Relaxed crystal structures

Mg3SbAs (P3m1), relaxed in r2SCAN+rVV10:
{"group": "P3m1", "cell": {"a": 4.408, "c": 6.973}, "sites": [["Mg", "1a", 0, 0, 0], ["Mg", "1b", "1/3", "2/3", 0.6602], ["Mg", "1c", "2/3", "1/3", 0.3838], ["Sb", "1b", "1/3", "2/3", 0.2289], ["As", "1c", "2/3", "1/3", 0.7683]]}

Cd2SbAs (P212121), relaxed in r2SCAN+rVV10:
{"group": "P2_12_12_1", "cell": {"a": 6.245, "b": 8.058, "c": 8.309}, "sites": [["Cd", "4a", 0.4776, 0.12, 0.8646], ["Cd", "4a", 0.5633, 0.8706, 0.1358], ["Sb", "4a", 0.1416, 0.0631, 0.0928], ["As", "4a", 0.8676, 0.9244, 0.8933]]}

LiGaSb2 (Pca21), relaxed in r2SCAN+rVV10:
{"group": "Pca2_1", "cell": {"a": 8.097, "b": 6.04, "c": 8.227}, "sites": [["Li", "4a", 0.8614, 0.3022, 0.14], ["Ga", "4a", 0.0732, 0.2389, 0.8764], ["Sb", "4a", 0.0594, 0.8977, 0.0912], ["Sb", "4a", 0.8918, 0.6199, 0.8729]]}

RuSbAs (P21/c), relaxed in r2SCAN+rVV10:
{"group": "P2_1/c", "cell": {"a": 6.486, "b": 6.445, "c": 6.487, "beta": 123.16}, "sites": [["Ru", "4e", 0.263, 0.0067, 0.2545], ["As", "4e", 0.3423, 0.3594, 0.1553], ["Sb", "4e", 0.1651, 0.6343, 0.3314]]}

Cd4Sb3As (P21), relaxed in r2SCAN+rVV10:
{"group": "P2_1", "cell": {"a": 6.37, "b": 8.169, "c": 8.438, "beta": 89.95}, "sites": [["Cd", "2a", 0.4747, 0.12, 0.6164], ["Cd", "2a", 0.0421, 0.8786, 0.1125], ["Cd", "2a", 0.5809, 0.8852, 0.8791], ["Cd", "2a", 0.9623, 0.1388, 0.3914], ["Sb", "2a", 0.1402, 0.0699, 0.8433], ["Sb", "2a", 0.3549, 0.9325, 0.3523], ["Sb", "2a", 0.6409, 0.0887, 0.1484], ["As", "2a", 0.871, 0.9385, 0.642]]}

Cd2SbAs (Pca21), relaxed in r2SCAN+rVV10:
{"group": "Pca2_1", "cell": {"a": 8.302, "b": 8.056, "c": 6.242}, "sites": [["Cd", "4a", 0.8572, 0.861, 0.47], ["Cd", "4a", 0.1306, 0.6106, 0.561], ["Sb", "4a", 0.1003, 0.8184, 0.1408], ["As", "4a", 0.9015, 0.6781, 0.8662]]}

Cd2SbAs (P21/c), relaxed in r2SCAN+rVV10:
{"group": "P2_1/c", "cell": {"a": 6.265, "b": 8.052, "c": 8.299, "beta": 90.18}, "sites": [["Cd", "4e", 0.4602, 0.1422, 0.8521], ["Cd", "4e", 0.0646, 0.8824, 0.3716], ["Sb", "4e", 0.1478, 0.0807, 0.1004], ["As", "4e", 0.3727, 0.9424, 0.5975]]}
